Relaxed structures from a DFT study of cyclo[CCHCH(O)CHCHCH] adsorbed on Ir(111)

They can include metastable forms and reference structures, such as a clean host or a free molecule. Learned potentials proposed many of the starting structures, and made any amorphous part.

A slab (C6H5Ir96O), relaxed in rev-vdW-DF2 with the first 64 atoms held:
108
Lattice="10.9144 0 0 -5.4572 9.4522 0 0 0 27.5" pbc="T T F"
Ir 1.364 0.788 6
Ir 4.093 0.788 6
Ir 6.822 0.788 6
Ir 9.55 0.788 6
Ir 0 3.151 6
Ir 2.729 3.151 6
Ir 5.457 3.151 6
Ir 8.186 3.151 6
Ir -1.364 5.514 6
Ir 1.364 5.514 6
Ir 4.093 5.514 6
Ir 6.822 5.514 6
Ir -2.729 7.877 6
Ir 0 7.877 6
Ir 2.729 7.877 6
Ir 5.457 7.877 6
Ir 0 0 8.228
Ir 2.729 0 8.228
Ir 5.457 0 8.228
Ir 8.186 0 8.228
Ir -1.364 2.363 8.228
Ir 1.364 2.363 8.228
Ir 4.093 2.363 8.228
Ir 6.822 2.363 8.228
Ir -2.729 4.726 8.228
Ir 0 4.726 8.228
Ir 2.729 4.726 8.228
Ir 5.457 4.726 8.228
Ir -4.093 7.089 8.228
Ir -1.364 7.089 8.228
Ir 1.364 7.089 8.228
Ir 4.093 7.089 8.228
Ir 0 1.575 10.456
Ir 2.729 1.575 10.456
Ir 5.457 1.575 10.456
Ir 8.186 1.575 10.456
Ir -1.364 3.938 10.456
Ir 1.364 3.938 10.456
Ir 4.093 3.938 10.456
Ir 6.822 3.938 10.456
Ir -2.729 6.301 10.456
Ir 0 6.301 10.456
Ir 2.729 6.301 10.456
Ir 5.457 6.301 10.456
Ir -4.093 8.665 10.456
Ir -1.364 8.665 10.456
Ir 1.364 8.665 10.456
Ir 4.093 8.665 10.456
Ir 1.364 0.788 12.684
Ir 4.093 0.788 12.684
Ir 6.822 0.788 12.684
Ir 9.55 0.788 12.684
Ir 0 3.151 12.684
Ir 2.729 3.151 12.684
Ir 5.457 3.151 12.684
Ir 8.186 3.151 12.684
Ir -1.364 5.514 12.684
Ir 1.364 5.514 12.684
Ir 4.093 5.514 12.684
Ir 6.822 5.514 12.684
Ir -2.729 7.877 12.684
Ir 0 7.877 12.684
Ir 2.729 7.877 12.684
Ir 5.457 7.877 12.684
Ir 5.457 0.006 14.904
Ir -1.357 2.349 14.89
Ir 1.376 2.359 14.902
Ir 4.093 2.382 14.918
Ir 6.825 2.354 14.884
Ir -2.723 4.723 14.886
Ir 0.017 4.726 14.892
Ir 2.749 4.735 14.932
Ir 5.457 4.709 14.892
Ir -4.09 7.1 14.923
Ir -1.364 7.097 14.886
Ir 1.382 7.085 14.904
Ir 4.088 7.081 14.916
Ir -2.747 9.447 14.937
Ir 2.743 9.439 14.896
Ir 5.466 9.429 14.953
Ir 5.525 6.255 17.037
Ir 0.007 1.597 17.083
Ir 2.738 1.597 17.091
Ir 5.462 1.578 17.079
Ir 8.202 1.569 17.072
Ir -1.339 3.925 17.072
Ir 1.35 3.914 17.078
Ir 6.89 3.888 17.055
Ir -2.669 6.275 17.055
Ir -0.012 6.291 17.069
Ir -1.354 8.656 17.076
Ir 1.326 8.695 17.061
Ir 4.096 8.673 17.148
Ir 2.664 6.338 17.192
Ir -4.101 8.636 17.218
Ir 4.167 3.912 17.279
C 4.357 5.306 18.817
C 5.561 6.082 19.124
C 3.071 5.886 19.229
C 4.145 8.191 19.23
O -4.324 8.301 19.195
C 2.97 7.308 19.325
H 6.446 5.54 19.476
C 5.477 7.539 19.637
H 2.314 5.235 19.671
H 2.033 7.735 19.696
H 3.993 9.149 19.747
H 5.556 7.543 20.747

A slab (C6H5Ir96O), relaxed in rev-vdW-DF2 with the first 64 atoms held:
108
Lattice="10.9144 0 0 -5.4572 9.4522 0 0 0 27.5" pbc="T T F"
Ir 1.364 0.788 6
Ir 4.093 0.788 6
Ir 6.822 0.788 6
Ir 9.55 0.788 6
Ir 0 3.151 6
Ir 2.729 3.151 6
Ir 5.457 3.151 6
Ir 8.186 3.151 6
Ir -1.364 5.514 6
Ir 1.364 5.514 6
Ir 4.093 5.514 6
Ir 6.822 5.514 6
Ir -2.729 7.877 6
Ir 0 7.877 6
Ir 2.729 7.877 6
Ir 5.457 7.877 6
Ir 0 0 8.228
Ir 2.729 0 8.228
Ir 5.457 0 8.228
Ir 8.186 0 8.228
Ir -1.364 2.363 8.228
Ir 1.364 2.363 8.228
Ir 4.093 2.363 8.228
Ir 6.822 2.363 8.228
Ir -2.729 4.726 8.228
Ir 0 4.726 8.228
Ir 2.729 4.726 8.228
Ir 5.457 4.726 8.228
Ir -4.093 7.089 8.228
Ir -1.364 7.089 8.228
Ir 1.364 7.089 8.228
Ir 4.093 7.089 8.228
Ir 0 1.575 10.456
Ir 2.729 1.575 10.456
Ir 5.457 1.575 10.456
Ir 8.186 1.575 10.456
Ir -1.364 3.938 10.456
Ir 1.364 3.938 10.456
Ir 4.093 3.938 10.456
Ir 6.822 3.938 10.456
Ir -2.729 6.301 10.456
Ir 0 6.301 10.456
Ir 2.729 6.301 10.456
Ir 5.457 6.301 10.456
Ir -4.093 8.665 10.456
Ir -1.364 8.665 10.456
Ir 1.364 8.665 10.456
Ir 4.093 8.665 10.456
Ir 1.364 0.788 12.684
Ir 4.093 0.788 12.684
Ir 6.822 0.788 12.684
Ir 9.55 0.788 12.684
Ir 0 3.151 12.684
Ir 2.729 3.151 12.684
Ir 5.457 3.151 12.684
Ir 8.186 3.151 12.684
Ir -1.364 5.514 12.684
Ir 1.364 5.514 12.684
Ir 4.093 5.514 12.684
Ir 6.822 5.514 12.684
Ir -2.729 7.877 12.684
Ir 0 7.877 12.684
Ir 2.729 7.877 12.684
Ir 5.457 7.877 12.684
Ir -0.002 0.004 14.922
Ir 5.455 0.003 14.887
Ir 8.181 0.012 14.891
Ir 1.351 2.342 14.922
Ir 9.544 2.349 14.922
Ir 4.097 2.362 14.907
Ir 6.831 2.356 14.909
Ir 0.007 4.713 14.892
Ir 2.738 4.718 14.892
Ir 8.188 4.716 14.895
Ir -4.09 7.09 14.889
Ir -1.36 7.088 14.89
Ir 1.369 7.087 14.893
Ir 4.105 7.088 14.906
Ir -2.755 9.438 14.939
Ir 5.466 4.75 14.954
Ir 4.036 8.618 17.03
Ir 2.761 1.574 17.085
Ir 5.482 1.565 17.084
Ir 1.393 3.942 17.072
Ir 4.101 3.934 17.09
Ir 6.853 3.913 17.091
Ir -1.353 3.973 17.068
Ir -2.674 6.271 17.058
Ir 0.022 6.295 17.081
Ir 2.722 6.271 17.071
Ir -4.054 8.63 17.129
Ir 1.323 8.646 17.062
Ir -1.348 8.659 17.077
Ir 0.057 1.607 17.185
Ir 8.19 1.565 17.248
Ir 5.489 6.295 17.154
C 9.415 0.92 18.783
O 6.141 7.621 18.835
C 3.997 8.93 19.102
C -0.457 1.766 19.318
H -0.693 2.824 19.471
H 3.055 8.549 19.516
C 5.234 8.322 19.772
C 0.526 1.193 20.237
H 4.913 7.516 20.454
C -4.832 9.324 20.483
H 1.202 1.894 20.735
H -4.073 8.936 21.164
